Relaxed crystal structures

NaCu4S3 (R-3m), relaxed in r2SCAN:
{"group": "R-3m", "cell": {"a": 3.841, "c": 29.994}, "sites": [["Na", "3a", 0, 0, 0], ["S", "3b", 0, 0, 0.5], ["S", "6c", 0, 0, 0.2718], ["Cu", "6c", 0, 0, 0.4131], ["Cu", "6c", 0, 0, 0.1957]]}

NaCu3S3 (P-31m), relaxed in r2SCAN:
{"group": "P-31m", "cell": {"a": 6.515, "c": 6.851}, "sites": [["Na", "2c", "1/3", "2/3", 0], ["S", "6k", 0.334, 0, 0.2767], ["Cu", "6k", 0.3314, 0, 0.6259]]}

NaCu4S4 (P2/m), relaxed in r2SCAN:
{"group": "P2/m", "cell": {"a": 6.48, "b": 3.759, "c": 6.871, "beta": 90.43}, "sites": [["Na", "1a", 0, 0, 0], ["S", "2m", 0.33, 0, 0.284], ["S", "2n", 0.8323, 0.5, 0.2736], ["Cu", "2m", 0.3358, 0, 0.6321], ["Cu", "2n", 0.8329, 0.5, 0.6212]]}

NaCu4S4 (P2/c), relaxed in r2SCAN:
{"group": "P2/c", "cell": {"a": 6.874, "b": 7.464, "c": 6.533, "beta": 90.41}, "sites": [["Na", "2e", 0, 0.138, 0.25], ["S", "4g", 0.2754, 0.1236, 0.5835], ["S", "4g", 0.2835, 0.6251, 0.5825], ["Cu", "4g", 0.6249, 0.126, 0.5857], ["Cu", "4g", 0.6288, 0.6243, 0.5847]]}

NaCu4S4 (C2/m), relaxed in r2SCAN:
{"group": "I2/m", "cell": {"a": 6.459, "b": 3.779, "c": 13.7, "beta": 89.23}, "sites": [["Na", "2a", 0, 0, 0], ["S", "4i", 0.3348, 0, 0.1399], ["S", "4i", 0.3361, 0, 0.639], ["Cu", "4i", 0.3267, 0, 0.3124], ["Cu", "4i", 0.3333, 0, 0.8163]]}
